Relaxed point defects in GeIn3Ir5PtS4 (P2)

Each is one defect in a periodic cell, named by the atoms that it adds and removes. Nearby atoms may have rearranged, and its site needn't be the most stable one. Unless it was free, the lattice is the bulk crystal's, which may come from another functional.

Ge in place of one Ir atom (Ge5In12Ir19Pt4S16, charge -1), relaxed in r2SCAN:
56
Lattice="0 -11.2192 0 3.1343 -5.6096 9.2092 -9.7334 -5.6096 0.0187" pbc="T T T"
Pt -4.752 -11.264 0.025
Ge -9.704 -11.218 0.027
Ir -7.152 -9.712 0.015
Ir -9.725 -8.722 0.033
In -4.775 -8.408 0.045
Ir -7.513 -6.918 0.03
Ir -2.182 -6.863 0.033
Ir -2.569 -4.112 0.012
In -4.954 -14.01 0.082
Ir -7.465 -12.451 0.052
Ir -2.293 -9.72 0.058
Pt -4.891 -5.712 0.064
S -8.283 -13.961 1.667
S -3.11 -11.203 1.656
S -8.124 -8.436 1.683
S -3.21 -5.582 1.666
In -6.565 -16.746 2.315
In -6.498 -11.184 2.325
In -1.667 -8.347 2.337
In -1.655 -2.807 2.297
S -4.965 -14 2.965
S -0.08 -11.186 2.959
S -4.884 -8.384 2.964
S -0.071 -5.598 2.976
In -8.163 -19.605 4.611
Pt -8.163 -16.925 4.616
Ge -3.284 -16.769 4.569
Ir -0.807 -15.314 4.581
Ir -3.324 -14.279 4.573
In -8.156 -13.977 4.575
Ir -5.479 -12.461 4.629
Ir -1.141 -12.477 4.598
Ge -3.302 -11.202 4.58
Ir -5.815 -9.689 4.63
Ir -0.749 -9.711 4.618
Ir -3.273 -8.712 4.589
Ir -5.445 -6.855 4.614
Ir -1.109 -6.873 4.635
Pt 1.569 -5.668 4.631
Ir -5.83 -15.31 4.667
S -1.745 -14.002 6.231
S -6.525 -16.833 6.266
S -6.503 -11.16 6.279
S -1.708 -8.404 6.266
In -0.036 -16.775 6.923
In -4.911 -14.022 6.926
In -0.11 -11.197 6.924
In -4.761 -8.313 6.888
S 1.082 -13.918 7.379
S -3.295 -16.81 7.616
S -3.388 -11.195 7.619
S 1.544 -8.455 7.557
Ge -6.688 -19.736 8.928
Ir -4.241 -20.949 9.181
Ge -6.589 -11.378 9.218
Ir 0.938 -6.932 9.202

Ge in place of one S atom (Ge5In12Ir20Pt4S15, charge +2), loosely relaxed in r2SCAN:
56
Lattice="0 -11.2192 0 3.1343 -5.6096 9.2092 -9.7334 -5.6096 0.0187" pbc="T T T"
In -4.862 -14.009 0.009
Ir -7.2 -9.735 0.028
Ir -0.011 -8.707 0.008
In -4.864 -8.392 0.038
Ir -7.56 -6.869 0.042
Pt -4.862 -5.703 0.024
Ir -2.5 -4.137 0.008
S -8.144 -13.982 1.646
S -3.229 -11.199 1.622
S -8.148 -8.409 1.666
S -3.2 -5.618 1.658
In -6.495 -16.79 2.32
In -1.681 -14.021 2.309
In -6.51 -11.196 2.329
In -1.637 -8.411 2.315
Ge -5.017 -13.845 2.803
S -0.101 -11.194 2.935
S -4.9 -8.431 2.984
S -0.08 -5.607 2.983
Pt -8.161 -16.929 4.554
Ir -0.777 -15.333 4.622
Ir -3.342 -14.432 4.603
Ir -1.131 -12.481 4.575
Ge -3.301 -11.21 4.631
Ir -0.741 -9.727 4.635
Ir -3.281 -8.726 4.595
In -8.169 -8.405 4.585
Ir -5.463 -6.897 4.622
Ir -1.103 -6.895 4.636
Ge -3.278 -5.677 4.613
Pt 1.568 -5.706 4.625
Ir -5.701 -15.384 4.671
In -8.094 -14.02 4.657
Ir -5.459 -12.46 4.685
Ir -5.831 -9.731 4.652
S -6.577 -16.868 6.23
S -1.739 -13.966 6.199
S -6.562 -11.171 6.335
S -1.71 -8.42 6.271
In -0.077 -16.812 6.908
In -4.985 -13.936 6.949
In -0.078 -11.186 6.904
In -4.926 -8.415 6.907
S 1.556 -13.998 7.549
S -3.391 -16.81 7.556
S -3.364 -11.219 7.594
S 1.547 -8.413 7.561
Ge -6.602 -22.422 9.207
Ir -4.105 -20.934 9.181
Ir -4.46 -18.085 9.177
Pt -1.73 -16.902 9.165
Ir 0.627 -15.334 9.206
Ir -6.594 -14.305 9.223
Ir 0.965 -12.492 9.199
Ge 3.121 -11.185 9.202
Ir 0.95 -6.886 9.197

Ge in place of one S atom (Ge5In12Ir20Pt4S15, charge -2), relaxed in r2SCAN:
56
Lattice="0 -11.2192 0 3.1343 -5.6096 9.2092 -9.7334 -5.6096 0.0187" pbc="T T T"
Ir -7.219 -15.337 0.024
Ir -7.519 -6.912 0.016
Ir -2.511 -4.112 0.013
Ge 0.012 -11.198 0.297
S -3.226 -11.205 1.623
S -3.206 -5.609 1.636
S -8.141 -13.989 1.66
S -8.138 -8.426 1.661
In -6.572 -16.799 2.33
In -1.619 -13.975 2.311
In -6.516 -11.196 2.302
In -1.609 -8.438 2.309
Ge -0.135 -11.201 2.796
S -4.859 -14.046 2.981
S -4.879 -8.366 2.977
S -0.132 -5.608 2.98
Ir -5.485 -18.091 4.645
Pt -8.162 -16.91 4.588
Ir -0.768 -15.336 4.636
In 1.547 -13.975 4.575
Ir -5.455 -12.478 4.582
Ir -1.147 -12.515 4.599
Pt -8.168 -11.329 4.588
Ge -3.265 -11.2 4.597
Ir -5.849 -9.707 4.592
Ir -0.794 -9.703 4.603
Ir -3.319 -8.708 4.642
In 1.548 -8.416 4.591
Ir -1.155 -6.885 4.648
Ge -3.31 -16.805 4.679
Ir -5.829 -15.321 4.651
Ir -3.291 -14.313 4.654
S -6.512 -11.209 6.227
S -6.514 -16.801 6.326
S -1.696 -14.03 6.318
S -1.743 -8.404 6.317
In -4.951 -13.997 6.92
In -0.088 -11.189 6.862
In -4.961 -8.428 6.921
In -0.053 -5.59 6.901
S 1.555 -14.024 7.543
S -3.383 -16.82 7.571
S -3.395 -11.203 7.585
S 1.549 -8.408 7.55
Ge -6.59 -16.793 9.109
Ir -6.595 -19.88 9.211
In -1.732 -19.614 9.196
Ir -4.411 -18.102 9.216
Pt -1.731 -16.909 9.199
Ir -4.076 -15.348 9.214
Ir 0.62 -15.33 9.205
Ir -6.594 -14.283 9.212
In -1.728 -13.998 9.184
Ir 0.96 -12.494 9.18
Pt -1.729 -11.302 9.209
Ir 0.92 -6.893 9.173

S in place of one Ir atom (Ge4In12Ir19Pt4S17, charge -1), loosely relaxed in r2SCAN:
56
Lattice="0 -11.2192 0 3.1343 -5.6096 9.2092 -9.7334 -5.6096 0.0187" pbc="T T T"
Ir -7.526 -15.545 0.03
Ir -2.629 -12.715 0.043
Ir -2.365 -7.16 0.034
In -4.992 -14.028 0.119
Ir -7.415 -12.706 0.143
Pt -4.963 -11.142 0.124
Ir -2.217 -10.018 0.072
In -4.811 -8.423 0.103
Ir -7.145 -7.043 0.057
Pt -4.751 -5.521 0.065
S -3.265 -11.254 1.715
S -8.161 -8.339 1.673
S -3.072 -5.657 1.656
S -8.264 -14.154 1.787
In -1.36 -8.516 2.228
In -6.508 -16.804 2.348
In -1.663 -14 2.303
In -6.618 -11.213 2.363
S -4.923 -13.957 2.945
S -0.06 -11.238 3.017
S -4.855 -8.38 2.983
S -0.06 -5.621 2.957
In -8.147 -14.013 4.521
Ge -3.257 -5.586 4.532
Ir -0.814 -15.37 4.577
Ir -5.813 -15.3 4.603
Ir -3.309 -14.32 4.559
Ir -5.448 -12.46 4.649
Ir -1.12 -12.535 4.647
Ge -3.27 -11.199 4.579
Ir -5.835 -9.684 4.613
Ir -3.275 -8.72 4.611
Ir -5.413 -6.853 4.639
Ir -1.107 -6.913 4.606
Pt 1.559 -5.708 4.649
Pt -8.135 -16.943 4.668
In 1.545 -14.02 4.702
Ir -0.759 -9.75 4.651
S -6.45 -16.73 6.244
S -1.756 -14.081 6.256
S -6.506 -11.161 6.276
S -1.71 -8.41 6.283
In -0.139 -16.864 6.935
In -4.856 -13.923 6.913
In -0.02 -11.247 6.926
In -4.813 -8.52 6.918
S 1.002 -14.221 7.437
S -3.276 -11.2 7.638
S 1.494 -8.304 7.556
S -3.426 -16.912 7.659
S -6.585 -18.553 8.716
Ge -6.578 -16.331 8.906
Ge -6.604 -22.279 9.179
Ir -4.376 -15.468 9.211
Ir 0.937 -9.906 9.17
Ir 3.122 -7.97 9.195

S in place of one Ir atom (Ge4In12Ir19Pt4S17, charge -3), loosely relaxed in r2SCAN:
56
Lattice="0 -11.2192 0 3.1343 -5.6096 9.2092 -9.7334 -5.6096 0.0187" pbc="T T T"
Ir -7.215 -9.728 0.026
Ir -9.724 -8.69 0.023
Ir -7.565 -6.896 0.032
Ir -7.247 -15.349 0.072
Ir -7.579 -12.519 0.054
Pt -4.871 -5.727 0.085
Ge -0.003 -5.589 0.095
Ir -2.519 -4.124 0.056
S -3.23 -11.25 1.593
S -8.239 -14.041 1.677
S -8.159 -8.411 1.684
S -3.168 -5.642 1.68
In -1.96 -8.564 2.114
In -1.668 -13.975 2.331
In -6.531 -16.812 2.354
In -6.545 -11.172 2.356
S 0.175 -5.244 2.846
S -4.884 -14.004 2.971
S -0.139 -11.076 3.019
S -4.836 -8.404 2.977
S -0.79 -7.492 3.87
Pt -8.151 -16.879 4.611
Ir -0.806 -15.359 4.612
Ir -3.271 -14.159 4.611
In 1.568 -13.983 4.622
Ir -5.456 -12.484 4.643
Ir -5.799 -9.688 4.626
Ir -5.481 -6.905 4.599
Ge -3.296 -16.684 4.665
Ir -5.74 -15.348 4.651
Ir -1.142 -12.397 4.666
Ge -3.295 -11.169 4.677
Ir -3.241 -8.695 4.659
Pt 1.579 -5.676 4.689
In -8.032 -13.962 4.758
Ir -0.701 -9.625 4.785
S -6.48 -16.832 6.267
S -1.677 -14 6.26
S -6.478 -11.166 6.28
S -1.747 -8.379 6.463
In -0.235 -5.815 6.748
In -4.923 -14.003 6.932
In -0.08 -11.154 6.94
In -4.917 -8.414 6.924
S 1.522 -14.03 7.496
S -3.441 -16.828 7.587
S -3.358 -11.199 7.633
S 1.55 -8.462 7.565
Ir 0.576 -15.387 9.1
Ir 3.107 -14.329 9.148
In -1.751 -14.025 9.11
Ir 0.946 -12.496 9.142
Ge -6.605 -11.214 9.137
Pt -1.757 -16.952 9.184
In -1.76 -8.439 9.203
Ir 0.955 -6.903 9.164

S in place of one Ir atom (Ge4In12Ir19Pt4S17, charge -2, atomic moments summing to 0.9 μB), relaxed in r2SCAN:
56
Lattice="0 -11.2192 0 3.1343 -5.6096 9.2092 -9.7334 -5.6096 0.0187" pbc="T T T"
Ir -7.514 -12.481 0.044
Ir -7.579 -6.875 0.02
Ir -7.177 -15.339 0.058
In -4.846 -13.997 0.081
Pt -4.857 -5.739 0.1
Ir -2.507 -4.123 0.072
Ge 0.043 -5.543 0.192
S -3.235 -11.206 1.59
S -8.149 -13.995 1.664
S -8.153 -8.403 1.65
S -3.181 -5.616 1.695
In -1.567 -8.52 2.121
In -6.523 -16.831 2.34
In -1.635 -13.974 2.313
In -6.555 -11.079 2.327
S -0.08 -11.186 2.931
S 0.062 -5.502 2.864
S -4.923 -13.925 2.962
S -4.695 -8.43 3.011
S -1.61 -7.322 4.302
Ge -3.369 -16.58 4.469
Ir -0.758 -9.612 4.457
Ir -0.82 -4.138 4.548
Ir -5.777 -15.326 4.607
Ir -3.293 -14.111 4.601
Pt 1.563 -11.252 4.596
Ir -5.815 -9.684 4.593
In -8.173 -8.38 4.567
Ir -5.436 -6.901 4.583
Pt 1.554 -5.704 4.647
In -8.14 -13.957 4.659
Ir -5.557 -12.485 4.682
Ir -1.108 -12.374 4.659
Ge -3.349 -11.304 4.837
Ir -3.268 -8.834 4.858
S -6.476 -16.825 6.231
S -1.646 -13.997 6.218
S -6.535 -11.115 6.279
S -1.638 -8.957 6.535
In -0.132 -5.669 6.782
In -4.914 -19.598 6.944
In -4.955 -14.018 6.921
In -0.088 -11.2 6.935
S -3.423 -16.812 7.537
S 1.558 -13.985 7.518
S -3.353 -11.222 7.649
S 1.514 -8.452 7.558
Ir -6.55 -19.91 9.143
Pt -1.713 -16.917 9.115
Ir 0.645 -15.364 9.132
Ge -6.598 -11.203 9.102
Ir -4.047 -15.301 9.193
Ir -6.591 -14.281 9.201
In -1.692 -14.021 9.213
Ir 0.976 -12.494 9.206
Ir 0.968 -6.899 9.191

S in place of one Pt atom (Ge4In12Ir20Pt3S17, charge -2), loosely relaxed in r2SCAN:
56
Lattice="0 -11.2192 0 3.1343 -5.6096 9.2092 -9.7334 -5.6096 0.0187" pbc="T T T"
Ir -7.184 -15.271 0.046
Ir -7.519 -6.857 0.049
Ir -2.27 -6.903 0.029
Ir -2.165 -1.307 0.044
Ir -7.693 -12.49 0.059
Ir -2.677 -9.804 0.116
Ir -9.631 -8.756 0.056
Ir -0.083 -8.785 0.065
In -4.858 -8.161 0.137
Ge -0.093 -5.602 0.119
Ge -0.023 -11.232 0.218
S -8.205 -14.016 1.691
S -7.997 -8.468 1.654
S -3.221 -5.518 1.656
S -3.339 -11.316 1.787
In -6.35 -11.31 2.18
In -6.537 -16.753 2.319
In -1.683 -8.447 2.32
In -1.573 -2.798 2.312
S -4.805 -14.068 2.941
S -0.075 -11.184 2.945
S -4.902 -8.415 2.936
S -0.097 -5.627 2.956
Ge -3.225 -11.213 4.303
Ir -5.461 -12.523 4.535
Pt -8.124 -11.325 4.549
In -8.136 -19.622 4.643
Pt -8.149 -16.928 4.624
Ir -5.821 -15.346 4.581
In -8.156 -14.016 4.595
Ir -1.064 -12.506 4.596
Ir -5.802 -9.752 4.602
Ir -0.769 -9.731 4.642
Ir -3.301 -8.683 4.56
Ir -5.528 -6.905 4.58
Ir -1.11 -6.898 4.641
Ir -0.737 -4.121 4.592
Ir -3.26 -14.308 4.668
Ge -3.293 -16.819 4.761
S -6.478 -11.255 6.204
S -6.45 -16.81 6.254
S -1.627 -14.003 6.26
S -1.761 -8.413 6.263
In -4.894 -13.971 6.913
In -0.032 -11.175 6.903
In -5.029 -8.49 6.932
In 0.085 -5.736 6.868
S -4.065 -16.831 7.382
S 1.444 -14.119 7.645
S -3.408 -11.138 7.594
S 1.661 -8.378 7.605
S -1.712 -16.27 8.615
In -1.728 -19.339 9.144
Ir -3.93 -15.358 9.167
Pt -1.734 -11.149 9.212
Ir 0.638 -9.709 9.167

Pt in place of one Ir atom (Ge10In30Ir49Pt11S40, charge +1), relaxed in r2SCAN:
140
Lattice="3.1343 -11.2192 9.2092 -9.7334 -11.2192 0.0187 0.1653 -5.6096 -13.8232" pbc="T T T"
S -3.035 -11.206 -12.19
In -6.342 -16.795 -11.513
In -1.493 -8.4 -11.517
S -4.713 -14.014 -10.861
S 0.071 -5.596 -10.844
In -8.004 -19.616 -9.189
Ir -5.268 -18.086 -9.213
Pt -8 -16.932 -9.192
Ir -5.657 -15.337 -9.216
Ir -3.13 -14.338 -9.214
In -7.944 -13.983 -9.198
Ir -5.285 -12.483 -9.218
Ir -0.982 -12.477 -9.204
Ge -3.132 -11.214 -9.217
Ir -0.602 -9.708 -9.206
Ir -3.141 -8.724 -9.217
Ir -0.98 -6.861 -9.188
S -6.339 -22.422 -7.574
S -6.33 -16.819 -7.579
S -1.545 -14.012 -7.567
S -6.337 -11.206 -7.574
S -1.56 -8.402 -7.563
In -4.778 -19.625 -6.896
In 0.083 -16.8 -6.917
In -4.779 -14.006 -6.902
In 0.083 -11.186 -6.915
In 0.098 -5.637 -6.884
S 1.719 -14.017 -6.263
S -8.014 -19.625 -6.236
S -3.227 -16.818 -6.234
S -8.021 -14.02 -6.244
S -3.234 -11.202 -6.235
Ir -6.435 -25.56 -4.593
Ir -4.281 -23.701 -4.587
Ge -6.43 -22.437 -4.607
Ir -3.889 -20.934 -4.589
Ir -6.431 -19.954 -4.59
In -1.565 -19.614 -4.607
Ir -8.579 -18.092 -4.591
Ir -4.282 -18.091 -4.589
Ir 1.152 -18.089 -4.625
Pt -1.565 -16.935 -4.609
Ge -6.429 -16.827 -4.588
Ir -8.975 -15.325 -4.593
Ir -3.893 -15.325 -4.6
Ir 0.757 -15.322 -4.618
Ir -6.435 -14.341 -4.597
In -1.57 -14.004 -4.619
Ir -8.584 -12.481 -4.604
Ir -4.282 -12.48 -4.59
Ir 1.148 -12.476 -4.634
Pt -1.568 -11.323 -4.614
Ge -6.432 -11.217 -4.596
Ir -3.892 -9.711 -4.595
Ir 0.759 -9.712 -4.612
In -1.568 -8.394 -4.598
Ir -4.282 -6.868 -4.587
Pt -1.567 -5.715 -4.603
S 0.099 -16.816 -2.982
S -4.848 -14.014 -2.952
S 0.091 -11.204 -2.983
S 0.096 -5.593 -2.975
S -4.85 -25.233 -2.945
S -4.845 -19.622 -2.945
S -4.847 -8.402 -2.949
In -3.21 -22.413 -2.301
In -8.082 -19.619 -2.286
In -3.218 -16.802 -2.302
In -8.08 -14.008 -2.286
In 1.605 -13.972 -2.332
In -3.216 -11.186 -2.304
In -3.217 -5.581 -2.298
S -1.59 -14.024 -1.652
S -6.531 -22.413 -1.618
S -1.595 -19.628 -1.649
S -6.532 -16.811 -1.617
S -6.529 -11.204 -1.615
S -1.582 -8.401 -1.65
S -1.579 -2.798 -1.645
Pt -4.871 -22.536 0.007
Ir -7.186 -20.93 0.026
Ir -2.542 -20.936 0.003
In -4.864 -19.607 0.017
Ir -7.579 -18.092 0.024
Ir -2.166 -18.097 -0.007
Pt -4.869 -16.93 0.007
Ge -0.03 -16.842 0.002
Ir -7.192 -15.322 0.025
Ir -2.54 -15.325 0.003
Pt 2.564 -15.304 0.014
Ir 0.005 -14.342 -0.017
In -4.866 -14.004 0.01
Ir -7.581 -12.478 0.029
Ir -2.148 -12.486 -0.015
Ir 2.155 -12.479 -0.01
Pt -4.86 -11.325 0.003
Ge -0.004 -11.211 -0.017
Ir -7.192 -9.713 0.022
Ir -2.534 -9.715 -0.008
Ir 0.005 -8.731 -0.007
In -4.864 -8.395 0.002
Ir -2.146 -6.871 -0.007
Pt -4.862 -5.716 0.005
Ge 0.004 -5.605 0.004
Ir -2.538 -4.104 0
Ir 0.002 -3.12 0.005
S -3.209 -16.815 1.637
S 1.578 -13.997 1.643
S -3.195 -11.206 1.628
S 1.585 -8.401 1.646
S -8.145 -14.01 1.671
In -6.507 -22.4 2.32
In -1.656 -19.616 2.31
In -6.517 -16.797 2.318
In -1.657 -14.013 2.306
In -1.643 -8.399 2.303
S -4.886 -19.623 2.971
S -0.096 -16.812 2.979
S -4.883 -14.014 2.97
S -0.091 -11.202 2.973
S -0.097 -5.588 2.979
Ir -5.839 -20.931 4.621
Ir -3.299 -19.949 4.615
Ir -5.452 -18.085 4.608
Ge -3.297 -16.831 4.617
Ir -5.839 -15.314 4.623
Ir -0.754 -15.32 4.616
Ir -3.297 -14.346 4.612
In 1.571 -14.003 4.627
Ir -1.147 -12.481 4.613
Pt 1.57 -11.325 4.599
Ge -3.284 -11.212 4.601
Ir -0.754 -9.71 4.611
In 1.57 -8.389 4.603
Pt 1.565 -5.708 4.603
S -6.503 -22.427 6.249
S -1.712 -14.011 6.257
In -4.946 -19.615 6.923
S -3.395 -16.815 7.595
Ge -6.597 -22.435 9.211

Ge in place of one In atom (Ge11In29Ir50Pt10S40, charge +1), relaxed in r2SCAN:
140
Lattice="3.1343 -11.2192 9.2092 -9.7334 -11.2192 0.0187 0.1653 -5.6096 -13.8232" pbc="T T T"
S -3.055 -11.233 -12.189
In -6.347 -16.79 -11.5
In -1.493 -8.394 -11.512
S -4.717 -14.008 -10.868
S 0.065 -5.587 -10.841
In -7.999 -19.606 -9.201
Ir -5.282 -18.082 -9.214
Pt -8.002 -16.924 -9.2
Ge -3.129 -16.82 -9.207
Ir -5.671 -15.315 -9.214
Ir -3.134 -14.331 -9.214
In -8.001 -13.994 -9.191
Ir -5.287 -12.474 -9.221
Ir -0.982 -12.473 -9.199
Ge -3.133 -11.211 -9.206
Ir -0.592 -9.703 -9.211
Ir -3.137 -8.722 -9.206
Ir -0.985 -6.861 -9.197
S -6.338 -22.423 -7.579
S -6.334 -16.806 -7.574
S -1.549 -14.008 -7.562
S -6.341 -11.203 -7.573
S -1.548 -8.399 -7.562
In -4.771 -19.617 -6.905
In 0.088 -16.798 -6.914
In -4.778 -14.008 -6.903
In 0.093 -11.189 -6.915
In 0.086 -5.576 -6.912
S 1.747 -14.022 -6.253
S -8.005 -19.622 -6.242
S -3.22 -16.814 -6.233
S -8.008 -14.015 -6.241
S -3.229 -11.195 -6.229
Ir -6.384 -25.58 -4.6
Ir -4.315 -23.68 -4.59
Ge -6.44 -22.426 -4.591
Ir -3.865 -20.956 -4.595
Ir -6.413 -19.951 -4.601
In -1.563 -19.629 -4.603
Ir -8.569 -18.093 -4.599
Ir -4.263 -18.099 -4.592
Ir 1.136 -18.1 -4.615
Pt -1.556 -16.931 -4.607
Ge -6.419 -16.827 -4.594
Ge 3.289 -16.83 -4.609
Ir -8.968 -15.325 -4.6
Ir -3.884 -15.326 -4.592
Ir 0.787 -15.327 -4.608
Ir -6.426 -14.342 -4.593
In -1.552 -14.007 -4.604
Ir -8.58 -12.482 -4.604
Ir -4.275 -12.48 -4.595
Ir 1.168 -12.491 -4.619
Pt -1.554 -11.325 -4.615
Ge -6.429 -11.217 -4.603
Ir -3.889 -9.711 -4.583
Ir 0.776 -9.716 -4.615
In -1.556 -8.396 -4.617
Ir -4.278 -6.871 -4.582
Pt -1.562 -5.716 -4.612
S -4.829 -19.633 -2.955
S 0.098 -16.811 -2.972
S 0.105 -11.209 -2.985
S 0.101 -5.593 -2.984
S -4.806 -25.229 -2.95
S -4.838 -14.01 -2.948
S -4.849 -8.401 -2.935
In -3.212 -22.408 -2.291
In -8.083 -19.62 -2.289
In -3.214 -16.795 -2.295
In -8.085 -14.005 -2.289
In 1.657 -14.008 -2.306
In -3.207 -11.191 -2.312
In -3.217 -5.568 -2.309
S -1.61 -8.389 -1.654
S -6.533 -22.411 -1.617
S -1.588 -19.619 -1.643
S -6.537 -16.812 -1.613
S -1.596 -13.985 -1.635
S -6.516 -11.184 -1.627
S -1.599 -2.805 -1.641
Ge -4.867 -8.432 -0.064
Pt -4.873 -22.532 0.01
Ir -7.218 -20.924 0.018
Ir -2.542 -20.925 0.009
In -4.876 -19.609 0.01
Ir -7.604 -18.088 0.023
Ir -2.153 -18.076 -0.009
Pt -4.874 -16.928 0.009
Ge 0.001 -16.813 0.003
Ir -7.206 -15.308 0.015
Ir -2.54 -15.305 0.008
Ir 2.538 -15.311 0.001
Ir -0.007 -14.321 0.003
In -4.871 -14.016 0.011
Ir 2.15 -12.472 0.004
Ir -7.583 -12.429 0.028
Ir -2.16 -12.423 -0.008
Pt -4.869 -11.354 0.005
Ge 0.003 -11.216 -0.002
Ir -7.035 -9.612 0.004
Ir -2.7 -9.608 -0.017
Ir -0.052 -8.747 0.009
Ir -2.119 -6.847 -0.01
Pt -4.867 -5.893 -0.006
Ge 0.009 -5.584 -0.007
Ir -2.558 -4.125 0.003
Ir -0.01 -3.102 0.002
S -3.206 -16.807 1.634
S 1.584 -14.004 1.647
S -3.221 -11.161 1.636
S 1.553 -8.398 1.64
S -8.146 -13.983 1.656
In -6.52 -22.403 2.315
In -1.65 -19.612 2.311
In -6.522 -16.792 2.312
In -1.651 -13.995 2.307
In -1.658 -8.389 2.315
S -4.88 -19.626 2.968
S -0.098 -16.815 2.981
S -4.89 -14.008 2.966
S -0.098 -11.203 2.978
S -0.099 -5.588 2.976
Ir -5.838 -20.934 4.615
Ir -3.297 -19.947 4.617
Ir -5.451 -18.087 4.598
Ge -3.297 -16.824 4.605
Ir -5.839 -15.318 4.614
Ir -0.757 -15.319 4.613
Ir -3.3 -14.338 4.607
In 1.572 -14.003 4.6
Ir -1.147 -12.478 4.62
Pt 1.568 -11.322 4.6
Ir -0.757 -9.71 4.617
In 1.57 -8.39 4.602
Pt 1.568 -5.709 4.597
S -6.503 -22.429 6.247
S -1.717 -14.012 6.258
In -4.953 -19.615 6.907
S -3.392 -16.842 7.583

In in place of one S atom (Ge10In31Ir50Pt10S39, charge +3), loosely relaxed in r2SCAN:
140
Lattice="3.1343 -11.2192 9.2092 -9.7334 -11.2192 0.0187 0.1653 -5.6096 -13.8232" pbc="T T T"
S -3.061 -11.233 -12.179
In -6.254 -16.744 -11.454
In -1.558 -8.496 -11.475
In 0.227 -5.88 -11.513
S -4.741 -13.995 -10.859
Ir -5.242 -18.083 -9.206
Ir -5.677 -15.318 -9.2
Ir -3.143 -14.342 -9.23
In -8.025 -14.016 -9.245
Ir -5.296 -12.48 -9.199
Ir -0.976 -12.484 -9.213
Ge -3.134 -11.23 -9.216
Ir -0.591 -9.742 -9.158
Ir -3.134 -8.74 -9.217
Ir -0.963 -6.84 -9.203
In -8.016 -19.583 -9.12
Pt -8.04 -16.889 -9.146
S -6.345 -22.42 -7.563
S -6.297 -16.835 -7.597
S -1.56 -14.012 -7.581
S -6.342 -11.211 -7.554
S -1.545 -8.389 -7.604
In -4.775 -19.626 -6.882
In 0.024 -16.774 -6.913
In -4.777 -14.005 -6.899
In 0.081 -11.181 -6.894
In 0.08 -5.611 -6.876
S 1.696 -13.965 -6.271
S -8.027 -19.61 -6.219
S -3.226 -16.84 -6.234
S -8.027 -14.029 -6.221
S -3.219 -11.202 -6.228
Ge -6.424 -11.215 -4.67
Ir -6.437 -25.531 -4.626
Ir -4.294 -23.678 -4.6
Ge -6.446 -22.41 -4.599
Ir -3.896 -20.923 -4.577
Ir -6.432 -19.939 -4.582
In -1.579 -19.614 -4.565
Ir -8.582 -18.084 -4.57
Ir -4.277 -18.077 -4.556
Ir 1.196 -18.062 -4.551
Pt -1.569 -16.929 -4.601
Ir -8.974 -15.325 -4.568
Ir -3.902 -15.333 -4.625
Ir 0.737 -15.303 -4.648
Ir -6.43 -14.338 -4.574
In -1.59 -13.984 -4.637
Ir -8.575 -12.499 -4.576
Ir -4.273 -12.481 -4.587
Ir 1.135 -12.469 -4.604
Pt -1.565 -11.31 -4.592
Ir -3.893 -9.715 -4.596
Ir 0.756 -9.701 -4.594
In -1.573 -8.387 -4.557
Ir -4.275 -6.866 -4.584
Pt -1.567 -5.711 -4.59
Ge -6.435 -16.823 -4.519
S -4.838 -25.208 -2.973
S 0.065 -16.768 -2.977
S 0.09 -11.194 -2.961
S -4.848 -8.403 -2.952
S 0.087 -5.598 -2.951
S -4.85 -19.617 -2.93
S -4.829 -14.013 -2.948
In -3.22 -22.399 -2.282
In -8.076 -19.615 -2.274
In -3.22 -16.795 -2.288
In -8.063 -14.025 -2.262
In 1.651 -14.009 -2.313
In -3.241 -11.203 -2.289
In -3.245 -5.576 -2.29
S -1.59 -14.013 -1.662
S -6.51 -22.398 -1.619
S -1.606 -19.623 -1.63
S -6.51 -16.785 -1.61
S -1.593 -8.409 -1.648
S -1.618 -2.785 -1.6
S -6.581 -11.311 -1.508
Ir 2.552 -15.422 -0.096
Ge 0.003 -11.215 -0.071
Ge -0.021 -5.644 -0.069
Pt -4.866 -22.543 0.026
Ir -7.193 -20.927 0.027
Ir -2.541 -20.935 0.027
In -4.862 -19.609 0.035
Ir -7.565 -18.059 0.027
Ir -2.14 -18.092 0.015
Pt -4.859 -16.922 0.021
Ge 0.021 -16.816 -0.023
Ir -7.177 -15.271 0.005
Ir -2.517 -15.341 -0.011
Ir -0.001 -14.336 -0.002
In -4.824 -14.002 0.045
Ir -2.156 -12.49 -0.009
Ir 2.168 -12.481 -0.024
Ir -7.187 -9.675 -0.017
Ir -2.536 -9.724 -0.007
Ir -0.003 -8.719 -0.003
In -4.852 -8.391 -0.043
Ir -2.183 -6.878 -0.018
Pt -4.889 -5.712 0.015
Ir -2.56 -4.104 0.033
Ir -0.008 -3.17 -0.005
Pt -4.887 -11.329 0.064
Ir -7.761 -12.376 0.263
S 1.661 -14.078 1.529
S -3.19 -16.808 1.642
S -3.176 -11.203 1.644
S 1.586 -8.384 1.64
S -8.185 -14.129 1.712
In -6.526 -22.417 2.327
In -1.644 -19.611 2.319
In -6.5 -16.802 2.329
In -1.614 -14.015 2.305
In -1.65 -8.391 2.3
S -4.894 -19.619 2.983
S -0.085 -16.806 2.987
S -4.891 -14.026 2.974
S -0.072 -11.212 2.982
S -0.092 -5.582 2.98
Ge -3.272 -11.202 4.533
Ir -5.846 -20.922 4.623
Ir -3.301 -19.949 4.611
Ir -5.456 -18.077 4.613
Ge -3.294 -16.826 4.61
Ir -0.749 -15.319 4.633
Ir -3.288 -14.349 4.592
Ir -1.138 -12.484 4.614
Pt 1.558 -11.327 4.632
Ir -0.762 -9.718 4.599
In 1.559 -8.382 4.575
Pt 1.572 -5.703 4.604
Ir -5.847 -15.299 4.653
In 1.574 -14.006 4.685
S -6.496 -22.416 6.243
S -1.725 -14.003 6.262
In -4.91 -19.586 6.907
S -3.402 -16.788 7.589
Ge 3.061 -11.117 8.764
